Relaxed structures: R-3m RbLuO2(0001) on P63/mmc MoSe2(0001)

2 cells of RbLuO2(0001) on 2 of MoSe2(0001), with [11-20] along [11-20]; the film is strained by −1.7% and −1.7% in the plane and +0.8% along its normal. The learned potential PET-MAD placed the film on the substrate, for up to three pairs of terminations. DFT then relaxed up to 6 Å on each side of the interface, with the rest of the substrate held and the rest of the film rigid, and the same atoms of each slab alone.

The interface (6 Lu, 8 Mo, 12 O, 6 Rb and 16 Se atoms), relaxed in r2SCAN+rVV10:
48
Lattice="3.31 0 0 0 5.733 0 0 0 60.48" pbc="T T F"
Se 1.66 0.955 7.628
Se 0.005 3.822 7.628
Mo 0.003 1.91 9.282
Mo 1.658 4.777 9.282
Se 1.657 0.954 10.931
Se 0.002 3.821 10.931
Se 0 1.911 14.216
Se 1.655 4.777 14.216
Mo 1.655 0.956 15.875
Mo 0 3.822 15.875
Se 0 1.911 17.535
Se 1.655 4.777 17.535
Se 1.655 0.956 20.779
Se 0 3.822 20.779
Mo 0 1.911 22.438
Mo 1.655 4.777 22.438
Se 1.655 0.956 24.098
Se 0 3.822 24.098
Se 0.005 1.921 27.331
Se 1.659 4.787 27.336
Mo 1.66 0.973 28.993
Mo 0.004 3.825 28.994
Se 1.659 4.791 30.642
Se 0.005 1.917 30.652
Rb 3.307 3.861 33.829
O 1.651 4.87 35.723
O 3.306 2.107 35.805
Lu 3.306 0.162 36.788
Lu 1.651 3.007 36.909
O 1.651 1.074 37.974
O 3.306 3.997 38.018
Rb 3.308 2.058 40.095
Rb 1.653 4.925 40.095
O 3.307 0.147 42.211
O 1.652 3.013 42.211
Lu 1.652 1.103 43.342
Lu 3.307 3.97 43.342
O 3.307 2.058 44.474
O 1.652 4.925 44.474
Rb 3.308 0.147 46.588
Rb 1.653 3.014 46.588
O 3.305 3.95 48.645
O 1.651 1.129 48.677
Lu 1.65 4.939 49.787
Lu 3.305 2.047 49.888
O 3.305 0.106 50.914
O 1.651 3.068 50.985
Rb 3.306 4.061 52.877

The strained slab of R-3m RbLuO2(0001) alone (6 Lu, 12 O and 6 Rb atoms), relaxed in r2SCAN+rVV10:
24
Lattice="3.31 0 0 0 5.733 0 0 0 33.6" pbc="T T F"
Rb 3.302 3.849 7.354
O 3.302 2.098 9.242
O 1.647 4.858 9.153
Lu 3.301 0.155 10.249
Lu 1.647 2.994 10.373
O 1.647 1.063 11.419
O 3.302 3.99 11.462
Rb 3.303 2.051 13.555
Rb 1.648 4.918 13.555
O 3.302 0.14 15.671
O 1.647 3.006 15.671
Lu 1.647 1.096 16.802
Lu 3.302 3.962 16.802
O 3.302 2.051 17.933
O 1.647 4.917 17.933
Rb 3.303 0.14 20.048
Rb 1.648 3.006 20.048
O 1.646 1.122 22.136
O 3.3 3.942 22.104
Lu 1.645 4.932 23.246
Lu 3.3 2.04 23.347
O 3.3 0.098 24.374
O 1.645 3.061 24.444
Rb 3.301 4.053 26.337
